Relaxed structures from a DFT study of interstitial H near the interface of pseudomorphic Al0.25Ga0.75As on GaAs(001)

They can include metastable forms and reference structures, such as a clean host or a free molecule. Learned potentials proposed many of the starting structures, and made any amorphous part.

A periodic cell (Al12As96Ga84H, charge +1), relaxed in r2SCAN:
193
Lattice="11.3359 0 0 0 11.3359 0 0 0 34.0223" pbc="T T T"
As 1.416 1.413 0.708
As 7.083 1.415 0.703
As 4.255 4.254 0.703
As 9.922 4.255 0.703
As 1.415 7.082 0.703
As 7.083 7.082 0.705
As 4.255 9.922 0.703
As 9.923 9.922 0.703
Ga 2.836 -0.001 2.127
Ga 8.503 0.001 2.124
Ga 0 2.835 2.125
Ga 5.668 2.835 2.125
Ga 2.834 5.668 2.124
Ga 8.502 5.669 2.125
Ga 0.001 8.503 2.125
Ga 5.669 8.503 2.125
As 4.251 1.419 3.536
As 9.918 1.419 3.535
As 1.415 4.254 3.535
As 7.083 4.254 3.535
As 4.25 7.087 3.535
As 9.919 7.087 3.535
As 1.416 9.921 3.536
As 7.083 9.922 3.535
Ga 5.667 0.003 4.952
Ga 11.335 0.003 4.951
Ga 2.832 2.837 4.95
Ga 8.5 2.837 4.95
Ga 5.666 5.671 4.951
Ga 11.334 5.671 4.951
Ga 2.833 8.504 4.95
Ga 8.501 8.505 4.95
As 1.414 1.422 6.363
As 7.082 1.422 6.363
As 4.248 4.255 6.363
As 9.916 4.255 6.363
As 1.414 7.09 6.363
As 7.082 7.09 6.363
As 4.248 9.923 6.363
As 9.916 9.923 6.363
Ga 2.83 0.005 7.777
Ga 8.498 0.005 7.777
Ga 5.664 2.839 7.777
Ga 11.332 2.839 7.777
Ga 2.83 5.673 7.777
Ga 8.498 5.673 7.777
Ga 5.664 8.507 7.777
Ga 11.332 8.507 7.777
As 4.246 1.424 9.192
As 9.913 1.424 9.191
As 1.412 4.258 9.191
As 7.08 4.257 9.192
As 4.246 7.091 9.191
As 9.914 7.091 9.192
As 1.412 9.925 9.192
As 7.08 9.926 9.191
Ga 5.662 0.007 10.604
Ga 11.329 0.007 10.602
Ga 2.828 2.842 10.602
Ga 8.496 2.841 10.604
Ga 5.662 5.675 10.603
Ga 11.331 5.675 10.604
Ga 2.829 8.509 10.604
Ga 8.496 8.509 10.603
As 1.408 1.427 12.017
As 7.078 1.425 12.021
As 4.244 4.26 12.02
As 9.912 4.26 12.02
As 1.41 7.093 12.021
As 7.078 7.094 12.019
As 4.244 9.928 12.02
As 9.912 9.928 12.02
Ga 2.825 0.011 13.426
Ga 8.494 0.008 13.431
Ga 5.66 2.844 13.43
Ga 11.329 2.843 13.43
Ga 2.827 5.677 13.431
Ga 8.494 5.678 13.429
Ga 5.661 8.511 13.43
Ga 11.328 8.511 13.43
As 4.239 1.428 14.846
As 9.91 1.428 14.849
As 1.409 4.26 14.849
As 7.077 4.262 14.848
As 4.243 7.096 14.85
As 9.908 7.097 14.848
As 1.408 9.933 14.846
As 7.077 9.928 14.85
Ga 5.653 0.009 16.251
Ga 11.325 0.01 16.256
Ga 2.826 2.846 16.259
Ga 8.492 2.846 16.257
Ga 5.661 5.68 16.257
Ga 11.325 5.679 16.253
Ga 2.827 8.52 16.254
Ga 8.492 8.511 16.262
As 1.407 1.425 17.677
As 7.065 1.429 17.668
As 4.243 4.266 17.678
As 9.908 4.267 17.676
As 1.403 7.105 17.666
As 7.073 7.095 17.683
As 4.244 9.931 17.681
As 9.909 9.932 17.68
Ga 2.824 0.011 19.086
Ga 8.471 0.008 19.073
Ga 5.662 2.848 19.086
Ga 11.325 2.846 19.075
Ga 2.829 5.703 19.068
Ga 8.491 5.679 19.091
Ga 5.658 8.514 19.094
Ga 11.323 8.509 19.086
As 4.246 1.424 20.515
As 9.88 1.44 20.488
As 1.4 4.294 20.482
As 7.073 4.262 20.516
As 4.24 7.098 20.521
As 9.906 7.101 20.516
As 1.417 9.919 20.515
As 7.074 9.929 20.523
Al 5.675 0.026 21.935
Ga 8.485 2.849 21.935
Ga 2.874 2.927 21.861
Al 5.662 5.679 21.929
Al 11.321 5.684 21.924
Ga 2.806 8.487 21.942
Ga 8.492 8.51 21.939
Al 11.252 11.297 21.855
As 1.194 1.643 23.137
As 4.295 9.877 23.343
As 7.093 1.415 23.363
As 4.259 4.264 23.369
As 9.884 4.293 23.352
As 1.41 7.067 23.364
As 7.084 7.08 23.356
As 9.915 9.921 23.37
H 2.078 0.773 24.037
Ga 5.693 2.84 24.768
Ga 11.254 2.918 24.825
Ga 2.836 5.669 24.794
Ga 8.485 5.685 24.795
Ga 5.702 8.47 24.803
Ga 11.327 8.476 24.768
Ga 8.501 11.335 24.793
Ga 3.141 11.025 25.111
As 9.917 1.413 26.213
As 7.088 4.247 26.215
As 1.426 4.25 26.215
As 4.254 7.078 26.217
As 9.918 7.085 26.215
As 7.095 9.914 26.217
As 4.305 1.451 26.265
As 1.388 9.856 26.265
Ga 8.506 2.834 27.648
Al 0.001 5.666 27.634
Al 5.672 5.661 27.635
Ga 8.508 8.499 27.649
Al 0.001 0.016 27.65
Ga 2.815 2.835 27.673
Ga 2.849 8.456 27.691
Al 5.711 11.327 27.672
As 1.415 1.408 29.07
As 7.103 1.418 29.074
As 4.259 4.252 29.055
As 9.926 4.255 29.052
As 1.408 7.058 29.076
As 7.084 7.077 29.051
As 4.263 9.918 29.06
As 9.929 9.922 29.053
Ga 5.67 2.833 30.486
Ga 11.333 2.838 30.486
Ga 2.84 5.655 30.494
Ga 8.504 5.667 30.479
Ga 0.002 8.502 30.486
Ga 5.677 8.495 30.484
Ga 2.842 11.329 30.49
Ga 8.516 11.331 30.492
As 4.254 1.416 31.896
As 9.924 1.418 31.901
As 1.419 4.244 31.901
As 7.089 4.251 31.893
As 4.254 7.083 31.895
As 9.918 7.085 31.893
As 1.421 9.915 31.896
As 7.091 9.915 31.895
Al 0.005 -0.001 33.314
Ga 2.836 2.829 33.325
Ga 8.503 2.834 33.322
Al 0.001 5.668 33.31
Al 5.672 5.667 33.312
Ga 2.837 8.499 33.322
Ga 8.504 8.499 33.322
Al 5.672 11.333 33.31

A periodic cell (Al12As96Ga84H, charge +1), relaxed in r2SCAN:
193
Lattice="11.3359 0 0 0 11.3359 0 0 0 34.0223" pbc="T T T"
As 1.427 1.414 0.709
As 7.094 1.412 0.705
As 4.265 4.252 0.705
As 9.934 4.253 0.706
As 1.425 7.08 0.705
As 7.094 7.081 0.707
As 4.266 9.921 0.706
As 9.933 9.92 0.705
Ga 0.01 2.832 2.127
Ga 5.678 2.831 2.125
Ga 2.844 5.665 2.125
Ga 8.512 5.665 2.126
Ga 0.01 8.499 2.125
Ga 5.678 8.499 2.126
Ga 2.845 11.333 2.127
Ga 8.512 11.333 2.125
As 4.262 1.413 3.538
As 9.929 1.413 3.537
As 1.426 4.249 3.538
As 7.094 4.248 3.537
As 4.261 7.081 3.537
As 9.929 7.081 3.537
As 1.426 9.916 3.537
As 7.094 9.916 3.537
Ga 2.842 2.829 4.951
Ga 8.51 2.829 4.95
Ga 0.008 5.663 4.952
Ga 5.676 5.663 4.951
Ga 2.842 8.497 4.95
Ga 8.51 8.497 4.951
Ga 0.008 11.331 4.951
Ga 5.676 11.331 4.952
As 1.425 1.412 6.364
As 7.093 1.412 6.365
As 4.259 4.246 6.365
As 9.927 4.245 6.365
As 1.425 7.08 6.365
As 7.093 7.08 6.365
As 4.259 9.914 6.365
As 9.927 9.913 6.365
Ga 0.007 2.827 7.777
Ga 5.675 2.827 7.777
Ga 2.84 5.661 7.777
Ga 8.508 5.661 7.777
Ga 0.006 8.495 7.777
Ga 5.674 8.495 7.777
Ga 2.84 11.329 7.777
Ga 8.508 11.329 7.777
As 4.257 1.41 9.193
As 9.925 1.41 9.192
As 1.423 4.244 9.193
As 7.091 4.244 9.193
As 4.257 7.078 9.193
As 9.925 7.077 9.193
As 1.423 9.911 9.192
As 7.091 9.912 9.193
Ga 2.839 2.826 10.604
Ga 8.507 2.825 10.604
Ga 0.005 5.659 10.604
Ga 5.673 5.659 10.603
Ga 2.838 8.493 10.604
Ga 8.506 8.493 10.604
Ga 0.003 11.326 10.602
Ga 5.672 11.327 10.604
As 1.42 1.407 12.018
As 7.089 1.408 12.021
As 4.256 4.243 12.022
As 9.923 4.242 12.022
As 1.421 7.076 12.021
As 7.089 7.075 12.021
As 4.255 9.91 12.022
As 9.923 9.909 12.022
Ga 0.004 2.821 13.428
Ga 5.673 2.825 13.43
Ga 2.838 5.659 13.43
Ga 8.504 5.657 13.43
Ga 0.002 8.49 13.43
Ga 5.67 8.49 13.43
Ga 2.834 11.326 13.428
Ga 8.503 11.324 13.43
As 4.25 1.408 14.845
As 9.92 1.406 14.849
As 1.421 4.237 14.845
As 1.419 9.907 14.849
As 7.088 4.241 14.852
As 4.255 7.075 14.852
As 9.919 7.074 14.85
As 7.087 9.906 14.85
Ga 11.334 5.648 16.249
Ga 5.661 11.321 16.249
Ga 2.843 2.829 16.258
Ga 8.505 2.823 16.259
Ga 5.672 5.658 16.261
Ga 2.836 8.492 16.259
Ga 8.498 8.485 16.261
Ga 11.333 11.319 16.252
As 1.417 1.404 17.667
As 7.07 1.407 17.666
As 4.257 4.244 17.686
As 9.921 4.241 17.682
As 1.421 7.057 17.666
As 7.084 7.071 17.689
As 4.254 9.907 17.682
As 9.918 9.905 17.679
Ga 2.839 0.005 19.073
Ga 0.019 2.826 19.073
Ga 5.676 2.828 19.093
Ga 2.841 5.663 19.094
Ga 8.502 5.652 19.098
Ga 5.666 8.489 19.098
Ga 11.328 8.455 19.065
Ga 8.468 11.315 19.065
As 4.26 1.4 20.516
As 9.876 1.438 20.48
As 1.413 4.247 20.516
As 7.091 4.237 20.53
As 4.251 7.077 20.53
As 9.917 7.068 20.525
As 1.451 9.863 20.48
As 7.081 9.904 20.525
Al 11.064 11.051 21.659
Ga 2.906 2.892 21.887
Al 0.003 5.66 21.943
Al 5.678 5.664 21.939
Ga 8.472 8.459 21.942
Al 5.673 11.325 21.943
Ga 8.489 2.828 21.973
Ga 2.841 8.475 21.973
H 0.694 0.679 22.853
As 7.075 1.405 23.373
As 4.277 4.264 23.385
As 9.926 4.251 23.37
As 1.418 7.062 23.373
As 7.076 7.063 23.382
As 4.264 9.913 23.37
As 9.883 9.87 23.394
As 1.648 1.635 23.605
Ga 8.493 0.012 24.801
Ga 5.69 2.837 24.808
Ga 2.85 5.676 24.808
Ga 8.512 5.667 24.804
Ga 0.025 8.48 24.801
Ga 5.68 8.499 24.804
Ga 11.303 2.919 24.893
Ga 2.932 11.29 24.894
As 9.923 1.41 26.226
As 7.103 4.251 26.224
As 4.264 7.089 26.224
As 9.929 7.087 26.221
As 1.423 9.91 26.226
As 7.1 9.915 26.221
As 4.301 1.434 26.265
As 1.447 4.287 26.265
Al 0.013 0 27.647
Al 5.682 5.669 27.64
Ga 2.851 2.838 27.678
Ga 8.511 2.835 27.66
Al 0.009 5.692 27.665
Ga 2.848 8.498 27.66
Ga 8.516 8.502 27.652
Al 5.705 11.332 27.665
As 1.425 1.411 29.063
As 7.105 1.415 29.075
As 4.275 4.262 29.067
As 9.936 4.256 29.059
As 1.428 7.092 29.075
As 7.095 7.081 29.056
As 4.269 9.923 29.06
As 9.936 9.923 29.059
Ga 8.523 -0.001 30.493
Ga 0.012 2.836 30.486
Ga 5.683 2.836 30.491
Ga 2.849 5.67 30.491
Ga 8.513 5.668 30.484
Ga 0.012 8.51 30.493
Ga 5.681 8.5 30.484
Ga 2.849 11.334 30.486
As 4.263 1.418 31.897
As 9.935 1.419 31.902
As 1.431 4.25 31.897
As 7.1 4.252 31.9
As 4.265 7.087 31.9
As 9.929 7.086 31.896
As 1.432 9.922 31.902
As 7.099 9.916 31.896
Al 0.014 0.001 33.317
Ga 2.846 2.833 33.322
Ga 8.514 2.833 33.323
Al 0.011 5.667 33.311
Al 5.68 5.667 33.314
Ga 2.846 8.501 33.323
Ga 8.513 8.5 33.322
Al 5.68 11.334 33.311

A periodic cell (Al12As96Ga84H, charge -1), relaxed in r2SCAN:
193
Lattice="11.3359 0 0 0 11.3359 0 0 0 34.0223" pbc="T T T"
As 1.401 1.399 0.722
As 7.077 1.407 0.703
As 4.244 4.242 0.706
As 9.915 4.245 0.706
As 1.409 7.074 0.703
As 7.077 7.074 0.713
As 4.248 9.912 0.706
As 9.916 9.914 0.709
Ga 5.666 2.829 2.12
Ga 11.329 2.83 2.126
Ga 2.831 5.663 2.12
Ga 8.5 5.662 2.123
Ga -0.001 8.496 2.12
Ga 5.665 8.498 2.123
Ga 2.833 11.326 2.126
Ga 8.499 11.333 2.12
As 4.251 1.412 3.539
As 9.915 1.413 3.542
As 1.415 4.249 3.539
As 7.083 4.247 3.539
As 4.249 7.08 3.539
As 9.919 7.081 3.539
As 1.416 9.913 3.542
As 7.083 9.917 3.539
Ga 0.003 0 4.952
Ga 5.671 0.001 4.953
Ga 2.837 2.835 4.951
Ga 8.503 2.835 4.954
Ga 0.003 5.669 4.953
Ga 5.671 5.668 4.952
Ga 2.837 8.501 4.954
Ga 8.505 8.503 4.951
As 1.421 1.419 6.368
As 7.089 1.419 6.369
As 4.255 4.253 6.368
As 9.923 4.253 6.368
As 1.421 7.087 6.369
As 7.089 7.086 6.368
As 4.255 9.92 6.368
As 9.923 9.921 6.369
Ga 2.842 0.005 7.783
Ga 8.511 0.006 7.784
Ga 0.008 2.84 7.783
Ga 5.677 2.84 7.783
Ga 2.842 5.674 7.783
Ga 8.51 5.673 7.784
Ga 0.008 8.508 7.784
Ga 5.676 8.507 7.784
As 4.262 1.424 9.196
As 9.928 1.424 9.198
As 1.426 4.259 9.196
As 7.095 4.257 9.199
As 4.26 7.092 9.199
As 9.928 7.091 9.197
As 1.427 9.926 9.198
As 7.094 9.926 9.197
Ga 0.014 0.011 10.615
Ga 5.682 0.011 10.614
Ga 2.85 2.847 10.609
Ga 8.515 2.845 10.617
Ga 0.014 5.679 10.614
Ga 5.681 5.678 10.615
Ga 2.847 8.513 10.617
Ga 8.515 8.512 10.612
As 1.436 1.433 12.02
As 7.099 1.427 12.029
As 4.265 4.262 12.027
As 9.935 4.264 12.027
As 1.43 7.097 12.029
As 7.099 7.097 12.025
As 4.266 9.933 12.027
As 9.932 9.93 12.025
Ga 2.854 0.024 13.442
Ga 8.521 0.013 13.447
Ga 5.685 2.849 13.447
Ga 0.026 2.852 13.442
Ga 2.851 5.683 13.447
Ga 8.521 5.685 13.444
Ga 0.015 8.519 13.447
Ga 5.688 8.518 13.444
As 9.951 1.43 14.846
As 1.433 9.948 14.847
As 4.271 1.434 14.863
As 1.437 4.269 14.863
As 7.107 4.267 14.853
As 4.269 7.105 14.853
As 9.934 7.104 14.86
As 7.106 9.931 14.86
Ga 0.025 0.022 16.284
Ga 5.694 0.016 16.28
Ga 8.541 2.85 16.258
Ga 2.858 2.855 16.287
Ga 0.019 5.692 16.28
Ga 5.692 5.689 16.269
Ga 2.853 8.538 16.259
Ga 8.523 8.521 16.291
As 1.44 1.437 17.698
As 7.143 1.426 17.666
As 4.283 4.28 17.683
As 9.94 4.265 17.683
As 1.429 7.14 17.666
As 7.102 7.099 17.694
As 4.268 9.937 17.683
As 9.946 9.943 17.698
Ga 2.872 0.029 19.119
Ga 8.54 0.023 19.132
Ga 0.032 2.869 19.119
Ga 5.74 2.855 19.065
Ga 2.857 5.737 19.065
Ga 8.526 5.679 19.111
Ga 0.026 8.537 19.132
Ga 5.682 8.524 19.111
As 4.345 1.451 20.46
As 1.454 4.342 20.46
As 7.111 4.262 20.529
As 4.265 7.109 20.529
As 9.928 7.1 20.525
As 7.102 9.925 20.525
As 9.963 1.441 20.551
As 1.444 9.961 20.551
Ga 2.895 2.892 21.793
Al 5.693 0.025 21.93
Al 5.649 5.646 21.948
Al 0.027 5.69 21.93
Ga 8.525 2.846 21.969
Ga 8.447 8.444 21.962
Ga 2.848 8.522 21.969
Al 11.297 11.294 22
H 1.916 1.913 22.469
As 4.236 4.233 23.347
As 7.098 1.418 23.375
As 9.944 4.283 23.364
As 7.041 7.039 23.382
As 1.421 7.096 23.375
As 9.844 9.841 23.35
As 4.285 9.942 23.364
As 0.769 0.766 24.098
Ga 5.659 2.832 24.779
Ga 2.835 5.657 24.779
Ga 8.498 5.661 24.795
Ga 5.664 8.495 24.795
Ga 11.328 8.511 24.804
Ga 8.514 11.325 24.804
Ga 11.282 2.862 24.855
Ga 2.865 11.279 24.855
As 4.264 1.415 26.229
As 7.066 4.244 26.218
As 1.417 4.261 26.229
As 4.247 7.063 26.218
As 9.913 7.073 26.223
As 7.076 9.911 26.223
As 9.829 1.452 26.286
As 1.454 9.826 26.286
Ga 2.826 2.823 27.636
Al 11.318 5.649 27.644
Al 5.66 5.657 27.623
Ga 8.497 8.494 27.64
Al 5.652 11.315 27.644
Al 11.328 11.325 27.564
Ga 8.41 2.812 27.69
Ga 2.815 8.407 27.69
As 1.395 1.393 29.034
As 9.926 9.923 29.043
As 7.025 1.388 29.11
As 4.246 4.243 29.06
As 9.889 4.236 29.06
As 1.39 7.022 29.11
As 7.073 7.071 29.055
As 4.238 9.886 29.06
Ga 5.63 2.822 30.501
Ga 11.321 2.816 30.456
Ga 2.825 5.628 30.501
Ga 8.493 5.661 30.476
Ga 5.663 8.49 30.476
Ga 11.32 8.495 30.472
Ga 2.818 11.319 30.456
Ga 8.497 11.318 30.472
As 4.218 1.398 31.909
As 9.912 1.404 31.895
As 1.4 4.216 31.909
As 7.073 4.242 31.9
As 4.245 7.071 31.9
As 9.906 7.079 31.902
As 1.407 9.909 31.895
As 7.082 9.904 31.902
Ga 2.814 2.811 33.327
Ga 8.496 2.825 33.307
Al 5.662 5.66 33.311
Al 11.328 5.657 33.303
Ga 2.828 8.493 33.307
Ga 8.495 8.492 33.318
Al 5.66 11.326 33.303
Al 11.33 11.327 33.305

A periodic cell (Al12As96Ga84H, charge +1), relaxed in HSE06:
193
Lattice="11.3359 0 0 0 11.3359 0 0 0 34.0223" pbc="T T T"
As 1.417 1.409 0.706
As 7.083 1.411 0.702
As 4.257 4.252 0.701
As 9.924 4.254 0.702
As 1.415 7.079 0.702
As 7.083 7.079 0.703
As 4.258 9.92 0.701
As 9.925 9.92 0.701
Ga 0.001 2.833 2.123
Ga 5.67 2.832 2.123
Ga 2.836 5.666 2.123
Ga 8.504 5.666 2.124
Ga 0.002 8.501 2.123
Ga 5.67 8.5 2.123
Ga 2.838 11.333 2.125
Ga 8.504 11.334 2.122
As 4.252 1.417 3.535
As 9.919 1.417 3.534
As 1.417 4.251 3.534
As 7.085 4.251 3.534
As 4.251 7.085 3.534
As 9.919 7.085 3.534
As 1.417 9.918 3.535
As 7.085 9.919 3.534
Ga 0 0.001 4.95
Ga 5.668 0.001 4.951
Ga 2.834 2.834 4.95
Ga 8.501 2.834 4.95
Ga 0 5.669 4.95
Ga 5.668 5.669 4.95
Ga 2.834 8.502 4.951
Ga 8.502 8.503 4.95
As 1.415 1.419 6.364
As 7.083 1.419 6.364
As 4.249 4.253 6.364
As 9.917 4.253 6.364
As 1.415 7.087 6.364
As 7.083 7.087 6.364
As 4.249 9.921 6.364
As 9.917 9.921 6.364
Ga 2.832 0.003 7.778
Ga 8.499 0.003 7.778
Ga 5.666 2.837 7.778
Ga 11.333 2.837 7.778
Ga 2.832 5.671 7.778
Ga 8.499 5.671 7.778
Ga 5.665 8.505 7.778
Ga 11.333 8.505 7.778
As 4.247 1.422 9.194
As 9.914 1.422 9.193
As 1.413 4.256 9.193
As 7.081 4.255 9.194
As 4.247 7.09 9.194
As 9.915 7.09 9.194
As 1.413 9.923 9.194
As 7.081 9.924 9.194
Ga 5.663 0.005 10.606
Ga 11.33 0.005 10.605
Ga 2.829 2.84 10.605
Ga 8.497 2.839 10.606
Ga 5.663 5.673 10.605
Ga 11.332 5.673 10.606
Ga 2.829 8.507 10.606
Ga 8.497 8.507 10.605
As 1.409 1.425 12.02
As 7.079 1.423 12.024
As 4.245 4.258 12.024
As 9.913 4.258 12.024
As 1.411 7.091 12.024
As 7.078 7.092 12.022
As 4.245 9.926 12.024
As 9.912 9.926 12.023
Ga 2.825 0.01 13.429
Ga 8.495 0.006 13.435
Ga 5.661 2.842 13.434
Ga 11.329 2.841 13.434
Ga 2.828 5.675 13.435
Ga 8.495 5.676 13.433
Ga 5.662 8.508 13.434
Ga 11.329 8.509 13.434
As 4.239 1.426 14.851
As 9.911 1.426 14.854
As 1.409 4.259 14.854
As 7.077 4.261 14.853
As 4.244 7.094 14.855
As 9.909 7.095 14.853
As 1.408 9.931 14.85
As 7.077 9.926 14.855
Ga 5.654 0.007 16.256
Ga 11.326 0.007 16.262
Ga 2.827 2.844 16.264
Ga 8.493 2.844 16.262
Ga 5.662 5.678 16.263
Ga 11.326 5.677 16.258
Ga 2.827 8.518 16.258
Ga 8.493 8.509 16.267
As 1.408 1.423 17.683
As 7.065 1.427 17.674
As 4.243 4.263 17.685
As 9.908 4.265 17.682
As 1.404 7.104 17.671
As 7.074 7.094 17.69
As 4.245 9.929 17.687
As 9.909 9.93 17.687
Ga 2.825 0.009 19.092
Ga 8.471 0.007 19.079
Ga 5.663 2.845 19.092
Ga 11.326 2.844 19.081
Ga 2.829 5.701 19.073
Ga 8.492 5.678 19.098
Ga 5.659 8.512 19.101
Ga 11.324 8.507 19.092
As 4.248 1.42 20.522
As 9.881 1.437 20.495
As 1.399 4.294 20.488
As 7.073 4.261 20.523
As 4.243 7.094 20.528
As 9.908 7.097 20.523
As 1.417 9.919 20.522
As 7.073 9.929 20.53
Al 5.677 0.025 21.941
Ga 8.486 2.847 21.939
Ga 2.874 2.926 21.864
Al 5.662 5.676 21.935
Al 11.322 5.682 21.93
Ga 2.806 8.484 21.946
Ga 8.493 8.508 21.943
Al 11.251 11.295 21.861
As 1.195 1.64 23.141
As 4.298 9.874 23.345
As 7.094 1.412 23.368
As 4.259 4.262 23.373
As 9.887 4.291 23.355
As 1.411 7.064 23.368
As 7.085 7.076 23.359
As 9.916 9.919 23.374
H 2.081 0.773 24.033
Ga 5.694 2.838 24.771
Ga 11.256 2.916 24.829
Ga 2.837 5.667 24.798
Ga 8.486 5.682 24.799
Ga 5.705 8.466 24.805
Ga 11.328 8.474 24.771
Ga 8.502 11.332 24.797
Ga 3.155 11.01 25.128
As 9.919 1.41 26.218
As 1.426 4.249 26.22
As 7.088 4.245 26.219
As 4.256 7.075 26.221
As 9.921 7.082 26.219
As 7.094 9.913 26.221
As 4.311 1.449 26.273
As 1.387 9.852 26.271
Al 0.002 5.663 27.637
Al 5.673 5.659 27.637
Al 0.002 0.014 27.654
Ga 2.816 2.833 27.675
Ga 8.507 2.832 27.65
Ga 2.849 8.451 27.695
Ga 8.51 8.496 27.651
Al 5.714 11.325 27.677
As 1.416 1.405 29.072
As 7.106 1.415 29.077
As 4.261 4.25 29.056
As 9.928 4.252 29.053
As 1.408 7.054 29.078
As 7.085 7.074 29.052
As 4.264 9.916 29.061
As 9.931 9.919 29.054
Ga 5.672 2.83 30.488
Ga 11.334 2.835 30.488
Ga 2.842 5.652 30.496
Ga 8.505 5.665 30.479
Ga 0.003 8.499 30.487
Ga 5.678 8.492 30.485
Ga 2.844 11.326 30.491
Ga 8.519 11.328 30.494
As 4.256 1.413 31.898
As 9.927 1.415 31.903
As 1.42 4.242 31.903
As 7.09 4.249 31.895
As 4.256 7.08 31.897
As 9.92 7.081 31.894
As 1.422 9.913 31.898
As 7.091 9.913 31.896
Ga 2.837 2.827 33.325
Ga 8.504 2.832 33.321
Al 0.002 5.666 33.31
Al 5.673 5.664 33.311
Ga 2.839 8.496 33.322
Ga 8.506 8.497 33.322
Al 0.007 11.332 33.314
Al 5.674 11.331 33.31

A periodic cell (Al12As96Ga84H, charge +1), relaxed in HSE06:
193
Lattice="11.3359 0 0 0 11.3359 0 0 0 34.0223" pbc="T T T"
As 1.411 1.417 0.703
As 7.079 1.417 0.702
As 4.252 4.258 0.703
As 9.921 4.258 0.702
As 1.411 7.085 0.703
As 7.079 7.085 0.703
As 4.253 9.926 0.703
As 9.92 9.926 0.703
Ga 2.832 0.003 2.121
Ga 8.5 0.003 2.121
Ga 5.666 2.837 2.121
Ga 11.334 2.838 2.121
Ga 2.832 5.671 2.121
Ga 8.5 5.671 2.121
Ga 5.666 8.505 2.121
Ga 11.334 8.505 2.121
As 4.25 1.419 3.535
As 9.918 1.419 3.535
As 1.416 4.253 3.535
As 7.084 4.253 3.535
As 4.251 7.087 3.535
As 9.918 7.087 3.535
As 1.416 9.921 3.535
As 7.084 9.921 3.535
Ga 0 0.002 4.949
Ga 5.668 0.002 4.948
Ga 2.834 2.836 4.948
Ga 8.502 2.835 4.949
Ga 0 5.669 4.948
Ga 5.668 5.67 4.949
Ga 2.834 8.503 4.948
Ga 8.502 8.503 4.948
As 1.418 1.417 6.364
As 7.086 1.417 6.364
As 4.252 4.251 6.364
As 9.92 4.251 6.364
As 1.418 7.084 6.364
As 7.086 7.085 6.364
As 4.253 9.919 6.364
As 9.92 9.919 6.364
Ga 2.837 0 7.775
Ga 8.503 0 7.777
Ga 0.002 2.834 7.777
Ga 5.669 2.834 7.776
Ga 2.835 5.668 7.777
Ga 8.504 5.668 7.776
Ga 0.001 8.501 7.775
Ga 5.67 8.502 7.777
As 4.254 1.416 9.194
As 9.921 1.416 9.194
As 1.42 4.25 9.195
As 7.088 4.249 9.193
As 4.254 7.084 9.194
As 9.922 7.083 9.194
As 1.421 9.916 9.191
As 7.088 9.918 9.195
Ga 5.672 -0.001 10.605
Ga 2.838 2.832 10.604
Ga 8.504 2.833 10.604
Ga 0.002 5.666 10.605
Ga 5.671 5.666 10.603
Ga 2.837 8.5 10.604
Ga 8.505 8.5 10.604
Ga 0.005 11.332 10.6
As 1.421 1.411 12.021
As 7.089 1.416 12.025
As 4.257 4.248 12.024
As 9.922 4.248 12.025
As 1.421 7.083 12.024
As 7.089 7.08 12.024
As 4.255 9.916 12.024
As 9.927 9.916 12.021
Ga 0.003 2.824 13.428
Ga 5.673 2.833 13.435
Ga 2.84 5.665 13.431
Ga 8.504 5.664 13.435
Ga 0.003 8.498 13.433
Ga 5.672 8.498 13.431
Ga 2.84 11.334 13.433
Ga 8.513 11.334 13.428
As 1.424 4.238 14.844
As 7.099 9.913 14.844
As 4.257 1.414 14.856
As 9.922 1.415 14.859
As 7.091 4.246 14.861
As 4.258 7.079 14.854
As 9.923 7.081 14.856
As 1.421 9.916 14.854
Ga 5.694 0.001 16.246
Ga 0 5.643 16.246
Ga 2.842 2.836 16.264
Ga 8.507 2.83 16.274
Ga 5.673 5.664 16.268
Ga 2.839 8.498 16.255
Ga 8.502 8.496 16.264
Ga 0.005 11.332 16.261
As 1.412 1.422 17.688
As 7.088 1.413 17.696
As 4.258 4.247 17.691
As 9.924 4.249 17.696
As 1.428 7.051 17.662
As 7.091 7.079 17.691
As 4.286 9.909 17.661
As 9.915 9.925 17.688
Ga 2.919 0.057 19.032
Ga 11.281 8.418 19.032
Ga 5.673 2.835 19.108
Ga 0.02 2.854 19.112
Ga 2.842 5.658 19.105
Ga 8.502 5.664 19.108
Ga 5.68 8.495 19.105
Ga 8.483 11.317 19.112
As 1.642 9.696 20.309
As 4.256 1.429 20.549
As 9.875 1.462 20.514
As 1.416 4.268 20.542
As 7.078 4.259 20.534
As 4.28 7.057 20.528
As 9.909 7.081 20.549
As 7.07 9.921 20.542
H 0.761 10.579 21.203
Al 5.666 0.007 21.961
Ga 2.837 2.863 21.952
Ga 8.469 2.868 21.977
Al 5.678 5.659 21.964
Al 11.331 5.671 21.961
Ga 2.912 8.425 22.016
Ga 8.474 8.501 21.952
Al 11.04 0.297 22.262
As 7.069 1.422 23.386
As 1.442 1.471 23.434
As 4.25 4.263 23.385
As 9.915 4.268 23.386
As 1.4 7.083 23.389
As 7.074 7.087 23.385
As 4.255 9.937 23.388
As 9.866 9.895 23.434
Ga 5.658 2.843 24.814
Ga 2.83 5.674 24.816
Ga 8.494 5.679 24.814
Ga 0.012 8.505 24.837
Ga 5.663 8.507 24.816
Ga 2.832 11.325 24.837
Ga 8.457 0.015 24.85
Ga 11.322 2.88 24.85
As 4.244 1.427 26.231
As 9.908 1.429 26.233
As 1.419 4.275 26.25
As 7.079 4.259 26.226
As 4.245 7.093 26.228
As 9.911 7.093 26.231
As 1.411 9.926 26.246
As 7.062 9.918 26.25
Al 5.663 5.674 27.643
Al 5.653 0.011 27.657
Al 11.325 0.013 27.652
Ga 2.829 2.84 27.664
Ga 8.491 2.846 27.661
Al 11.326 5.685 27.657
Ga 2.834 8.503 27.665
Ga 8.497 8.508 27.664
As 1.406 1.42 29.063
As 7.073 1.421 29.062
As 4.253 4.263 29.061
As 9.917 4.264 29.062
As 1.407 7.09 29.068
As 7.074 7.085 29.061
As 4.247 9.93 29.068
As 9.917 9.931 29.063
Ga 2.826 0.006 30.489
Ga 8.495 0.007 30.486
Ga 5.663 2.842 30.486
Ga 11.33 2.842 30.486
Ga 2.83 5.673 30.486
Ga 8.495 5.674 30.486
Ga 5.664 8.507 30.486
Ga 11.331 8.512 30.489
As 4.246 1.423 31.897
As 9.914 1.423 31.898
As 1.413 4.256 31.898
As 7.081 4.256 31.899
As 4.247 7.09 31.898
As 9.914 7.091 31.897
As 1.412 9.925 31.902
As 7.081 9.924 31.898
Al 5.664 0.005 33.309
Al 11.331 0.006 33.312
Ga 2.83 2.839 33.32
Ga 8.498 2.839 33.32
Al 5.664 5.673 33.311
Al 11.332 5.673 33.309
Ga 2.831 8.506 33.32
Ga 8.498 8.507 33.32
